Relaxed structures: Pnnm FeSe2(010) on Ia-3 Sc2O3(110)

4 cells of FeSe2(010) on 1 of Sc2O3(110), with [102] along [1-1-1]; the film is strained by +3.1% and −2.6% in the plane and −0.2% along its normal. The learned potential PET-MAD placed the film on the substrate, for up to three pairs of terminations. DFT then relaxed up to 6 Å on each side of the interface, with the rest of the substrate held and the rest of the film rigid, and the same atoms of each slab alone.

The interface (32 Fe, 72 O, 48 Sc and 64 Se atoms), relaxed in r2SCAN+rVV10:
216
Lattice="8.5228 0 0 -2.8409 8.0354 0 0 0 56" pbc="T T F"
O 0.885 1.275 6.7
O 0.315 6.831 6.694
O 5.252 0.991 6.785
Sc 4.626 2.942 6.816
O 3.568 4.7 6.857
Sc 7.327 1.28 7.001
O 6.525 3.292 7.013
Sc 1.642 5.369 6.978
Sc -1.615 7.319 7.145
O 4.826 7.355 7.057
Sc 4.08 0.155 8.199
O 0.819 4.048 8.18
O 3.53 2.274 8.339
Sc 4.32 6.022 8.439
Sc 1.431 2.044 8.503
O 6.374 5.714 8.489
O 2.201 6.366 8.606
Sc -1.215 3.912 8.8
O 2.016 0.049 8.859
O -0.637 1.825 8.868
O 4.854 0.717 10.101
Sc 1.647 4.875 10.071
O 4.861 7.302 10.117
O 3.778 4.79 10.188
Sc 4.061 2.735 10.314
Sc -1.639 6.75 10.288
O 1.902 2.85 10.446
O 6.09 3.157 10.371
O -0.4 5.02 10.446
Sc 6.887 1.134 10.538
O -0.671 7.935 11.683
O 1.902 5.987 11.756
Sc 4.059 6.17 11.756
O -0.413 2.155 11.931
Sc 4.261 0 12.005
Sc -1.421 4.018 12.005
O 6.095 5.88 12.079
O 6.353 0.101 12.327
Sc 1.623 1.865 12.253
O 3.78 2.048 12.253
Sc -1.218 6.888 13.496
O 6.095 3.023 13.581
O 3.78 5.217 13.586
Sc 7.305 1.291 13.745
O -0.413 4.885 13.655
Sc 1.623 5.309 13.745
O 1.902 3.248 13.834
O 0.818 0.727 13.908
O 0.818 7.311 13.903
Sc 4.059 3.157 13.993
Sc 6.9 4.161 15.236
O -2.17 6.255 15.236
O 3.659 8.032 15.162
O 3.512 1.679 15.411
Sc 1.421 2.009 15.484
Sc 4.261 6.027 15.484
O -0.671 2.338 15.558
O 2.17 5.798 15.733
Sc 1.623 7.892 15.733
O 4.864 4.021 15.806
Sc 7.305 0.861 16.976
O 0.939 0.77 17.134
O 2.023 3.291 17.06
O -0.818 4.742 17.066
Sc 4.059 2.727 17.224
Sc -1.623 6.744 17.224
O 0.413 7.168 17.314
O 5.269 0.995 17.388
O 4.743 6.836 17.382
Sc 1.218 5.165 17.472
O 5.01 3.917 18.642
O 7.584 1.969 18.715
Sc 1.218 2.152 18.715
O 2.428 6.173 18.89
Sc 4.261 0 18.964
O 3.254 1.862 19.037
Sc -1.421 4.018 18.964
Sc 4.464 5.883 19.212
O -1.902 6.066 19.212
O 0.671 4.119 19.286
O 0.939 1.2 20.545
Sc 4.464 2.87 20.455
O 0.413 7.04 20.54
O 5.269 0.867 20.613
Sc 7.305 1.291 20.703
Sc 1.623 5.309 20.703
O 4.743 7.266 20.793
O 6.5 3.294 20.862
O 3.659 4.745 20.867
Sc -1.623 7.174 20.952
O 0.797 4.01 22.102
Sc 4.07 0.148 22.197
O 3.527 2.229 22.199
Sc 1.423 2.003 22.422
O 6.347 5.705 22.366
Sc 4.269 6.027 22.433
O 2.19 6.369 22.464
O 7.842 1.765 22.708
Sc -1.217 3.872 22.668
O -0.829 8.027 22.725
Sc 1.657 4.896 23.889
O 3.813 4.769 24.031
O 4.892 0.774 24.052
O 4.873 7.298 24.11
Sc 4.06 2.729 24.21
Sc -1.618 6.778 24.191
O 1.965 2.826 24.288
O 6.1 3.176 24.28
O -0.437 5.058 24.328
Sc 6.951 1.181 24.539
O 1.979 6.152 25.347
O 2.184 0.001 25.382
Sc 4.011 6.173 25.645
O -0.315 2.339 25.677
Sc -1.406 4.054 25.785
Sc 1.394 7.979 25.835
Sc 1.633 1.782 25.988
O 3.666 1.964 26.283
O 5.936 5.654 26.265
O 6.276 0.02 26.353
Se 0.206 0.276 27.748
Se 5.935 2.446 27.745
Se 2.989 4.37 27.676
Se 0.114 6.17 27.683
Fe 6.513 0.266 28.388
Fe 3.71 2.27 28.362
Fe -2.064 6.2 28.407
Fe 0.838 4.223 28.542
Se 4.264 0.068 29.059
Se 1.424 1.998 29.105
Se 4.201 6.079 29.104
Se 7.071 4.025 29.181
Se 7.071 1.016 30.537
Se 4.219 3.033 30.518
Se -1.458 7.021 30.509
Se 1.394 5.045 30.555
Fe 0.785 7.208 31.25
Fe 0.793 1.154 31.282
Fe 6.458 3.173 31.302
Fe 3.626 5.195 31.27
Se 3.029 1.329 32.01
Se 0.183 3.319 32.037
Se 5.866 5.346 32.022
Se 3.027 7.364 32.012
Se 0.188 0.324 33.394
Se 5.87 2.333 33.394
Se 3.029 4.342 33.394
Se 0.188 6.35 33.394
Fe 6.471 0.173 34.141
Fe 3.63 2.182 34.141
Fe 0.789 4.191 34.141
Fe -2.052 6.2 34.141
Se 4.229 0.023 34.889
Se 1.388 2.032 34.889
Se 7.07 4.041 34.889
Se 4.229 6.05 34.889
Se 7.07 1.027 36.261
Se 4.229 3.035 36.261
Se 1.388 5.044 36.261
Se -1.453 7.053 36.261
Fe 0.789 1.178 37.009
Fe 6.471 3.187 37.009
Fe 3.63 5.196 37.009
Fe 0.789 7.205 37.009
Se 3.028 1.328 37.755
Se 0.187 3.337 37.755
Se 5.869 5.346 37.755
Se 3.028 7.355 37.755
Se 0.188 0.324 39.129
Se 5.87 2.333 39.129
Se 3.029 4.342 39.129
Se 0.188 6.35 39.129
Fe 6.471 0.173 39.876
Fe 3.63 2.182 39.876
Fe 0.789 4.191 39.876
Fe -2.052 6.2 39.876
Se 4.229 0.023 40.625
Se 1.388 2.032 40.625
Se 7.07 4.041 40.625
Se 4.229 6.05 40.625
Se 7.07 1.027 41.996
Se 4.229 3.035 41.996
Se 1.388 5.044 41.996
Se -1.453 7.053 41.996
Fe 0.789 1.178 42.745
Fe 6.471 3.187 42.745
Fe 3.63 5.196 42.745
Fe 0.789 7.205 42.745
Se 3.028 1.328 43.49
Se 0.187 3.337 43.49
Se 5.869 5.346 43.49
Se 3.028 7.355 43.49
Se 0.187 0.327 44.859
Se 5.869 2.336 44.859
Se 3.028 4.345 44.859
Se 0.187 6.354 44.859
Fe 6.468 0.167 45.606
Fe 3.627 2.176 45.606
Fe 0.786 4.185 45.606
Fe -2.055 6.194 45.606
Se 4.242 0.034 46.351
Se 1.401 2.043 46.351
Se 7.083 4.052 46.351
Se 4.242 6.061 46.351
Se 7.069 1.017 47.79
Se 4.228 3.026 47.79
Se 1.387 5.035 47.79
Se -1.454 7.044 47.79
Fe 0.849 1.26 48.35
Fe 6.531 3.269 48.35
Fe 3.69 5.278 48.35
Fe 0.849 7.287 48.35
Se 3.002 1.291 49.262
Se 0.161 3.3 49.262
Se 5.843 5.309 49.262
Se 3.002 7.318 49.262

The strained slab of Pnnm FeSe2(010) alone (32 Fe and 64 Se atoms), relaxed in r2SCAN+rVV10:
96
Lattice="8.5228 0 0 -2.8409 8.0354 0 0 0 35.84" pbc="T T F"
Se 0.167 0.3 7.092
Se 5.848 2.309 7.092
Se 3.008 4.318 7.092
Se 0.167 6.327 7.092
Fe 6.543 0.279 7.993
Fe 3.702 2.287 7.993
Fe 0.861 4.296 7.993
Fe -1.98 6.305 7.993
Se 4.26 0.063 8.585
Se 1.419 2.071 8.585
Se -1.422 4.08 8.585
Se 4.26 6.089 8.585
Se 7.106 1.074 10.009
Se 4.265 3.083 10.009
Se 1.424 5.092 10.009
Se -1.417 7.101 10.009
Fe 0.813 1.214 10.745
Fe 6.495 3.223 10.745
Fe 3.654 5.232 10.745
Fe 0.813 7.241 10.745
Se 3.054 1.371 11.5
Se 0.213 3.38 11.5
Se 5.895 5.389 11.5
Se 3.054 7.397 11.5
Se 0.216 0.368 12.871
Se 5.898 2.377 12.871
Se 3.057 4.386 12.871
Se 0.216 6.395 12.871
Fe 6.499 0.217 13.618
Fe 3.658 2.226 13.618
Fe 0.817 4.235 13.618
Fe -2.024 6.244 13.618
Se 4.258 0.068 14.367
Se 1.417 2.076 14.367
Se -1.424 4.085 14.367
Se 4.258 6.094 14.367
Se 7.098 1.071 15.739
Se 4.257 3.08 15.739
Se 1.416 5.089 15.739
Se -1.425 7.098 15.739
Fe 0.817 1.223 16.487
Fe 6.499 3.232 16.487
Fe 3.658 5.241 16.487
Fe 0.817 7.25 16.487
Se 3.056 1.373 17.232
Se 0.215 3.382 17.232
Se 5.897 5.39 17.232
Se 3.056 7.399 17.232
Se 0.216 0.368 18.607
Se 5.898 2.377 18.607
Se 3.057 4.386 18.607
Se 0.216 6.395 18.607
Fe 6.499 0.217 19.354
Fe 3.658 2.226 19.354
Fe 0.817 4.235 19.354
Fe -2.024 6.244 19.354
Se 4.258 0.068 20.102
Se 1.417 2.076 20.102
Se -1.424 4.085 20.102
Se 4.258 6.094 20.102
Se 7.098 1.071 21.474
Se 4.257 3.08 21.474
Se 1.416 5.089 21.474
Se -1.425 7.098 21.474
Fe 0.817 1.223 22.222
Fe 6.499 3.232 22.222
Fe 3.658 5.241 22.222
Fe 0.817 7.25 22.222
Se 3.056 1.373 22.968
Se 0.215 3.382 22.968
Se 5.897 5.39 22.968
Se 3.056 7.399 22.968
Se 0.215 0.372 24.337
Se 5.897 2.38 24.337
Se 3.056 4.389 24.337
Se 0.215 6.398 24.337
Fe 6.496 0.212 25.084
Fe 3.655 2.221 25.084
Fe 0.814 4.23 25.084
Fe -2.027 6.239 25.084
Se 4.27 0.079 25.829
Se 1.429 2.087 25.829
Se -1.412 4.096 25.829
Se 4.27 6.105 25.829
Se 7.097 1.062 27.268
Se 4.256 3.071 27.268
Se 1.415 5.08 27.268
Se -1.426 7.088 27.268
Fe 0.877 1.305 27.828
Fe 6.559 3.313 27.828
Fe 3.718 5.322 27.828
Fe 0.877 7.331 27.828
Se 3.03 1.336 28.74
Se 0.189 3.345 28.74
Se 5.871 5.353 28.74
Se 3.03 7.362 28.74

The interface (32 Fe, 72 O, 48 Sc and 64 Se atoms), relaxed in r2SCAN+rVV10:
216
Lattice="8.5228 0 0 -2.8409 8.0354 0 0 0 56" pbc="T T F"
O 5.066 3.939 6.583
O 7.678 1.97 6.664
O 3.161 1.71 6.816
Sc 1.154 2.233 6.837
O 2.603 6.439 6.798
Sc 7.046 3.997 7.006
Sc 1.405 8.003 7.019
O 0.702 4.106 7.145
Sc 4.493 5.791 7.172
O -1.932 6.009 7.166
Sc 4.391 2.844 8.176
O 0.416 7.025 8.411
O 5.226 0.878 8.47
O 0.933 1.186 8.492
Sc 1.641 5.304 8.486
Sc 7.297 1.265 8.569
O 3.645 4.728 8.715
O 4.749 7.262 8.729
O 6.461 3.25 8.773
Sc -1.66 7.117 8.819
O 3.503 2.229 10.05
O 0.826 4.019 9.976
Sc 4.036 0.143 10.113
O 6.346 5.679 10.26
Sc 4.25 6.023 10.334
Sc 1.421 2.01 10.35
O 2.167 6.352 10.374
O 7.85 1.783 10.575
Sc -1.213 3.865 10.574
O -0.802 8.019 10.645
Sc 1.623 4.879 11.797
O 4.864 0.724 11.887
O 4.864 7.308 11.882
Sc 4.059 2.727 12.045
O 3.78 4.787 11.955
Sc -1.623 6.744 12.045
O 6.095 3.15 12.135
O 1.902 2.818 12.204
O -0.413 5.013 12.209
Sc 6.9 1.148 12.294
O 1.902 5.987 13.537
Sc 4.059 6.17 13.537
O -0.671 7.935 13.463
O -0.413 2.155 13.711
Sc 4.261 0 13.785
Sc -1.421 4.018 13.785
O 6.095 5.88 13.859
Sc 1.623 1.865 14.033
O 3.78 2.048 14.033
O 6.353 0.101 14.107
Sc -1.218 6.888 15.276
O 6.095 3.023 15.361
O -0.413 4.885 15.435
O 3.78 5.217 15.366
Sc 7.305 1.291 15.525
Sc 1.623 5.309 15.525
O 1.902 3.248 15.615
O 0.818 0.727 15.688
O 0.818 7.311 15.683
Sc 4.059 3.157 15.773
O 3.659 8.032 16.942
Sc 6.9 4.161 17.016
O -2.17 6.255 17.016
O 3.512 1.679 17.191
Sc 1.421 2.009 17.264
O -0.671 2.338 17.338
Sc 4.261 6.027 17.264
O 2.17 5.798 17.513
Sc 1.623 7.892 17.513
O 4.864 4.021 17.587
Sc 7.305 0.861 18.756
O 2.023 3.291 18.84
O -0.818 4.742 18.846
O 0.939 0.77 18.914
Sc 4.059 2.727 19.004
Sc -1.623 6.744 19.004
O 0.413 7.168 19.094
O 5.269 0.995 19.168
O 4.743 6.836 19.163
Sc 1.218 5.165 19.252
O 5.01 3.917 20.422
O 7.584 1.969 20.495
Sc 1.218 2.152 20.495
Sc 4.261 0 20.744
Sc -1.421 4.018 20.744
O 2.428 6.173 20.67
O 3.254 1.862 20.818
Sc 4.464 5.883 20.992
O -1.902 6.066 20.992
O 0.671 4.119 21.066
O 0.949 1.189 22.312
Sc 4.456 2.866 22.253
O 0.395 7.05 22.323
O 5.253 0.863 22.425
Sc 7.295 1.267 22.433
Sc 1.624 5.312 22.464
O 4.736 7.259 22.546
O 6.519 3.292 22.604
O 3.64 4.749 22.607
Sc -1.654 7.181 22.701
O 3.429 2.148 23.94
O 0.8 3.99 23.915
Sc 3.988 0.116 23.997
O 6.314 5.704 24.153
Sc 4.193 6.007 24.245
Sc 1.38 1.966 24.255
O 2.135 6.41 24.261
O 7.876 1.625 24.396
Sc -1.272 3.857 24.435
O -0.875 7.982 24.553
O 3.571 4.602 25.403
O 5.942 2.877 25.458
Sc 1.586 4.809 25.631
Sc 6.71 1.048 25.94
Sc 3.994 2.735 25.873
Sc -1.685 6.681 25.876
O 4.708 0.715 26.057
O 4.867 7.226 26.08
O 1.885 2.814 26.199
O -0.469 5.09 26.243
Se 2.373 6.444 27.647
Se 2.326 0.381 27.651
Se -0.449 2.481 27.683
Se 5.293 4.559 27.659
Fe 4.565 0.538 28.246
Fe 1.762 2.547 28.291
Fe -1.039 4.627 28.336
Fe 4.6 6.637 28.314
Se 6.845 0.796 29.011
Se 4.038 2.774 28.976
Se 1.232 4.786 29.035
Se -1.654 6.806 29.066
Se 1.215 1.803 30.444
Se 6.897 3.824 30.445
Se 4.057 5.827 30.436
Se 1.21 7.829 30.429
Fe 7.483 1.649 31.187
Fe 4.649 3.649 31.178
Fe 1.818 5.659 31.186
Fe -1.032 7.673 31.199
Se 5.246 1.492 31.924
Se 2.415 3.497 31.928
Se -0.425 5.507 31.935
Se 5.247 7.521 31.933
Se 2.409 0.48 33.301
Se -0.432 2.489 33.301
Se 5.25 4.498 33.301
Se 2.409 6.507 33.301
Fe 4.645 0.634 34.048
Fe 1.804 2.643 34.048
Fe -1.036 4.652 34.048
Fe 4.645 6.66 34.048
Se 6.88 0.788 34.797
Se 4.04 2.797 34.797
Se 1.199 4.806 34.797
Se -1.642 6.814 34.797
Se 1.2 1.793 36.169
Se 6.881 3.802 36.169
Se 4.04 5.811 36.169
Se 1.2 7.819 36.169
Fe 7.486 1.638 36.917
Fe 4.645 3.646 36.917
Fe 1.804 5.655 36.917
Fe -1.037 7.664 36.917
Se 5.25 1.486 37.663
Se 2.409 3.494 37.663
Se -0.432 5.503 37.663
Se 5.25 7.512 37.663
Se 2.409 0.48 39.037
Se -0.432 2.489 39.037
Se 5.25 4.498 39.037
Se 2.409 6.507 39.037
Fe 4.645 0.634 39.784
Fe 1.804 2.643 39.784
Fe -1.036 4.652 39.784
Fe 4.645 6.66 39.784
Se 6.88 0.788 40.532
Se 4.04 2.797 40.532
Se 1.199 4.806 40.532
Se -1.642 6.814 40.532
Se 1.2 1.793 41.904
Se 6.881 3.802 41.904
Se 4.04 5.811 41.904
Se 1.2 7.819 41.904
Fe 7.486 1.638 42.653
Fe 4.645 3.646 42.653
Fe 1.804 5.655 42.653
Fe -1.037 7.664 42.653
Se 5.25 1.486 43.398
Se 2.409 3.494 43.398
Se -0.432 5.503 43.398
Se 5.25 7.512 43.398
Se 2.406 0.48 44.767
Se -0.435 2.489 44.767
Se 5.247 4.497 44.767
Se 2.406 6.506 44.767
Fe 4.65 0.638 45.514
Fe 1.809 2.647 45.514
Fe -1.032 4.656 45.514
Fe 4.65 6.665 45.514
Se 6.875 0.773 46.259
Se 4.033 2.781 46.259
Se 1.193 4.79 46.259
Se -1.648 6.799 46.259
Se 1.208 1.797 47.698
Se 6.89 3.806 47.698
Se 4.049 5.815 47.698
Se 1.208 7.824 47.698
Fe 7.428 1.554 48.258
Fe 4.588 3.562 48.258
Fe 1.747 5.571 48.258
Fe -1.094 7.58 48.258
Se 5.276 1.523 49.17
Se 2.435 3.532 49.17
Se -0.406 5.54 49.17
Se 5.276 7.549 49.17
